Relaxed point defects in LiAgI2 (I41/amd)

Each is one defect in a periodic cell, named by the atoms that it adds and removes. Nearby atoms may have rearranged, and its site needn't be the most stable one. Unless it was free, the lattice is the bulk crystal's, which may come from another functional.

One interstitial H atom (Ag12HI24Li12, charge +1), loosely relaxed in r2SCAN+rVV10:
49
Lattice="3.0131 -9.0392 -6.0483 3.0131 9.0392 -6.0483 9.0392 -3.0131 6.0483" pbc="T T T"
Li 6.081 -1.658 -10.602
I 6.014 -1.475 -7.659
Ag 6.054 -4.495 -7.56
Li 9.017 -1.497 -7.6
Ag 6.016 1.518 -7.469
I 9.05 1.505 -7.529
I 3.215 -7.483 -4.622
I 9.192 -7.485 -4.586
Li 9.037 -4.512 -4.556
H 13.487 -1.558 -4.554
I 2.965 -1.457 -4.598
Ag 5.896 -1.511 -4.568
I 8.871 -1.52 -4.617
Ag 11.734 -1.482 -4.575
Li 3.034 1.529 -4.551
I 3.053 4.517 -4.61
Ag 6.054 4.537 -4.559
Ag 6.303 -7.524 -4.518
I 6.024 -4.559 -4.49
I 12.088 -4.403 -4.532
Li 3.052 -4.32 -4.545
I 12.073 1.448 -4.513
I 6.016 1.518 -4.485
Li 9.02 1.562 -4.524
I 3.021 -4.52 -1.576
I 9.05 -4.502 -1.563
I 9.062 1.519 -1.599
I 9.084 -10.513 -1.53
Ag 9.063 -7.505 -1.516
I 12.081 -7.505 -1.459
Li 6.04 -4.502 -1.516
Li 12.041 -4.517 -1.537
Ag 3.007 -1.493 -1.524
I 6.011 -1.488 -1.486
Ag 9.012 -1.485 -1.545
I 12.063 -1.492 -1.54
I 3.031 1.525 -1.515
Li 6.072 1.532 -1.53
Li 12.071 1.531 -1.532
Ag 9.044 4.535 -1.549
I 6.034 4.551 -1.502
I 6.032 -4.502 1.449
Li 6.064 -1.5 1.437
Ag 8.996 -4.498 1.496
I 9.078 -1.486 1.513
I 3.035 -1.447 1.549
Ag 9.146 1.563 1.506
Li 9.096 -1.473 4.365
I 9.059 -4.503 4.556

One interstitial H atom (Ag12HI24Li12, charge -1), loosely relaxed in r2SCAN+rVV10:
49
Lattice="3.0131 -9.0392 -6.0483 3.0131 9.0392 -6.0483 9.0392 -3.0131 6.0483" pbc="T T T"
I 5.853 1.478 -10.66
Li 5.997 -1.657 -10.573
I 5.966 -1.626 -7.683
Li 9.026 -1.549 -7.644
Ag 6.108 -4.608 -7.491
Ag 5.973 1.421 -7.531
I 8.906 1.462 -7.503
I 8.959 -1.564 -4.725
Ag 11.87 -1.56 -4.686
Li 8.829 1.613 -4.745
Ag 5.623 -7.638 -4.63
I 11.973 -4.551 -4.601
I 3.024 -1.567 -4.609
I 5.919 1.478 -4.566
I 2.916 4.386 -4.639
Li 2.984 -4.51 -4.532
Li 8.916 -4.45 -4.536
I 5.9 -4.39 -4.457
Li 3.021 1.413 -4.516
Ag 5.961 4.47 -4.532
I 5.866 7.412 -4.49
I 8.392 -7.328 -4.433
Ag 5.97 -1.457 -4.393
I 9.304 1.47 -2.05
I 9.034 -10.592 -1.724
Ag 9.099 4.486 -1.655
Ag 9.035 -7.533 -1.599
I 2.979 -4.505 -1.614
I 9.027 -4.462 -1.637
I 12.049 -1.565 -1.59
I 2.918 1.475 -1.605
I 12.073 -7.586 -1.504
Li 12.028 -4.551 -1.52
Li 6.06 -4.495 -1.515
Ag 3.105 -1.502 -1.47
Li 12.117 1.457 -1.486
I 6.064 4.369 -1.47
Ag 9.066 -1.451 -1.439
I 12.065 4.443 -1.405
I 6.103 -1.345 -1.329
Li 6.984 1.594 -0.642
H 7.999 0.727 0.64
I 9.124 -7.581 1.342
I 5.931 -4.556 1.352
Li 6.883 -0.588 1.395
Ag 8.895 -4.764 1.585
I 9.213 -1.967 1.562
Ag 9.039 1.571 1.685
Li 9.063 -1.607 4.489

One interstitial H atom (Ag12HI24Li12, atomic moments summing to 0.7 μB), loosely relaxed in r2SCAN+rVV10:
49
Lattice="3.0131 -9.0392 -6.0483 3.0131 9.0392 -6.0483 9.0392 -3.0131 6.0483" pbc="T T T"
Li 6.066 -1.525 -10.603
Ag 6.047 -4.506 -7.555
I 6.029 -1.481 -7.647
Li 9.053 -1.478 -7.623
Ag 6.029 1.527 -7.602
I 9.079 1.515 -7.471
I 3.362 -7.495 -4.595
I 9.105 -7.499 -4.607
Li 9.056 -4.524 -4.556
H 13.342 -1.563 -4.559
I 2.977 -1.491 -4.596
Ag 5.879 -1.476 -4.554
I 8.892 -1.502 -4.614
Ag 11.636 -1.475 -4.572
Li 3.033 1.534 -4.563
I 3.035 4.545 -4.599
Ag 6.047 4.524 -4.564
Ag 6.233 -7.515 -4.547
I 12.062 -4.556 -4.52
Li 3.044 -4.471 -4.548
I 6.061 -4.45 -4.513
I 6.05 1.513 -4.539
Li 9.057 1.567 -4.545
I 9.07 -10.524 -1.641
I 3.045 -4.512 -1.587
I 9.051 -4.491 -1.593
I 3.057 1.54 -1.642
I 9.063 1.514 -1.592
Ag 9.073 -7.527 -1.492
I 12.087 -7.516 -1.461
Li 6.044 -4.513 -1.527
Li 12.058 -4.486 -1.542
Ag 3.013 -1.477 -1.517
I 6.037 -1.483 -1.466
Ag 9.048 -1.494 -1.514
Li 6.054 1.527 -1.547
Li 12.078 1.511 -1.525
I 6.048 4.547 -1.47
Ag 9.055 4.551 -1.522
I 12.06 4.559 -1.451
I 12.073 -1.49 -1.421
I 6.04 -4.502 1.451
Ag 9.007 -4.508 1.498
I 3.055 -1.53 1.525
Li 6.042 -1.498 1.485
I 9.048 -1.466 1.527
Ag 9.111 1.534 1.497
I 9.068 -7.484 1.564
Li 9.077 -1.481 4.488
